Relaxed structures: Ru(0001) on TiN(001) (rock salt structure)

The metal film is strained to fit the substrate, and the learned potential PET-MAD placed it. DFT then relaxed the substrate's upper half and the film's two nearest planes, with the rest of the film rigid.

The substrate's slab alone (40 N and 40 Ti atoms), relaxed in r2SCAN+rVV10:
80
Lattice="2.9876 8.9629 0 -8.9629 2.9876 0 0 0 26.2828" pbc="T T F"
N 0 0 5.5
N -5.976 2.987 5.5
N -2.988 2.987 5.5
N 0 2.987 5.5
N -5.976 5.975 5.5
N -2.988 5.975 5.5
N 0 5.975 5.5
N -5.976 8.963 5.5
N -2.988 8.963 5.5
N 0 8.963 5.5
Ti -4.482 1.493 5.66
Ti -1.494 1.493 5.66
Ti -7.469 4.481 5.66
Ti -4.482 4.481 5.66
Ti -1.494 4.481 5.66
Ti 1.494 4.481 5.66
Ti -4.482 7.469 5.66
Ti -1.494 7.469 5.66
Ti 1.493 7.469 5.66
Ti -4.482 10.456 5.66
Ti 0 0 7.657
N -4.481 1.494 7.657
N -1.494 1.494 7.657
Ti -5.975 2.988 7.657
Ti -2.988 2.988 7.657
Ti 0 2.988 7.657
N -7.469 4.481 7.657
N -4.481 4.481 7.657
N -1.494 4.481 7.657
N 1.494 4.481 7.657
Ti -5.975 5.975 7.657
Ti -2.988 5.975 7.657
Ti 0 5.975 7.657
N -4.482 7.469 7.657
N -1.494 7.469 7.657
N 1.494 7.469 7.657
Ti -5.975 8.963 7.657
Ti -2.988 8.963 7.657
Ti 0 8.963 7.657
N -4.481 10.457 7.657
Ti -4.481 1.494 9.746
Ti -1.493 1.494 9.746
Ti -7.469 4.481 9.746
Ti -4.481 4.481 9.746
Ti -1.493 4.481 9.746
Ti 1.494 4.481 9.746
Ti -4.481 7.469 9.746
Ti -1.493 7.469 9.746
Ti 1.494 7.469 9.746
Ti -4.481 10.457 9.746
N 0 0 9.786
N -5.975 2.988 9.786
N -2.987 2.988 9.786
N 0 2.988 9.786
N -5.975 5.975 9.786
N -2.987 5.975 9.786
N 0 5.975 9.786
N -5.975 8.963 9.786
N -2.987 8.963 9.786
N 0 8.963 9.786
Ti 0.001 0 11.768
Ti -5.975 2.988 11.768
Ti -2.987 2.988 11.768
Ti 0.001 2.988 11.768
Ti -5.975 5.976 11.768
Ti -2.987 5.976 11.768
Ti 0.001 5.976 11.768
Ti -5.975 8.963 11.768
Ti -2.987 8.963 11.768
Ti 0.001 8.963 11.768
N -4.481 1.494 11.925
N -1.493 1.494 11.925
N -7.468 4.482 11.925
N -4.481 4.482 11.925
N -1.493 4.482 11.925
N 1.494 4.482 11.925
N -4.481 7.469 11.925
N -1.493 7.469 11.925
N 1.494 7.469 11.925
N -4.481 10.457 11.925

The strained film alone (60 Ru atoms), relaxed in r2SCAN+rVV10:
60
Lattice="2.9876 8.9629 0 -8.9629 2.9876 0 0 0 26.2828" pbc="T T F"
Ru -0.466 2.748 14.126
Ru -3.056 2.947 14.126
Ru -5.645 3.146 14.126
Ru -8.234 3.345 14.126
Ru 0.928 4.939 14.126
Ru -1.662 5.138 14.126
Ru -4.251 5.337 14.126
Ru -6.84 5.536 14.126
Ru 2.322 7.13 14.126
Ru -0.267 7.329 14.126
Ru -2.857 7.528 14.126
Ru -5.446 7.727 14.126
Ru 1.127 9.52 14.126
Ru -1.462 9.719 14.126
Ru -4.052 9.918 14.126
Ru -0.518 1.228 16.22
Ru -3.108 1.427 16.22
Ru 0.876 3.419 16.22
Ru -1.713 3.618 16.22
Ru -4.303 3.817 16.22
Ru -6.892 4.016 16.22
Ru -0.319 5.809 16.22
Ru -2.908 6.008 16.22
Ru -5.498 6.207 16.22
Ru 1.075 8 16.22
Ru -1.514 8.199 16.22
Ru -4.103 8.398 16.22
Ru -6.693 8.597 16.22
Ru -2.709 10.589 16.22
Ru -5.299 10.788 16.22
Ru -0.472 2.745 18.381
Ru -3.061 2.944 18.381
Ru -5.65 3.143 18.381
Ru -8.24 3.342 18.381
Ru 0.923 4.936 18.381
Ru -1.667 5.135 18.381
Ru -4.256 5.334 18.381
Ru -6.845 5.533 18.381
Ru 2.317 7.127 18.381
Ru -0.273 7.326 18.381
Ru -2.862 7.525 18.381
Ru -5.451 7.724 18.381
Ru 1.122 9.517 18.381
Ru -1.468 9.716 18.381
Ru -4.057 9.915 18.381
Ru -0.538 1.218 20.509
Ru -3.127 1.417 20.509
Ru 0.856 3.409 20.509
Ru -1.733 3.608 20.509
Ru -4.322 3.807 20.509
Ru -6.912 4.006 20.509
Ru -0.339 5.799 20.509
Ru -2.928 5.998 20.509
Ru -5.517 6.197 20.509
Ru 1.055 7.99 20.509
Ru -1.534 8.189 20.509
Ru -4.123 8.388 20.509
Ru -6.713 8.587 20.509
Ru -2.729 10.579 20.509
Ru -5.318 10.778 20.509
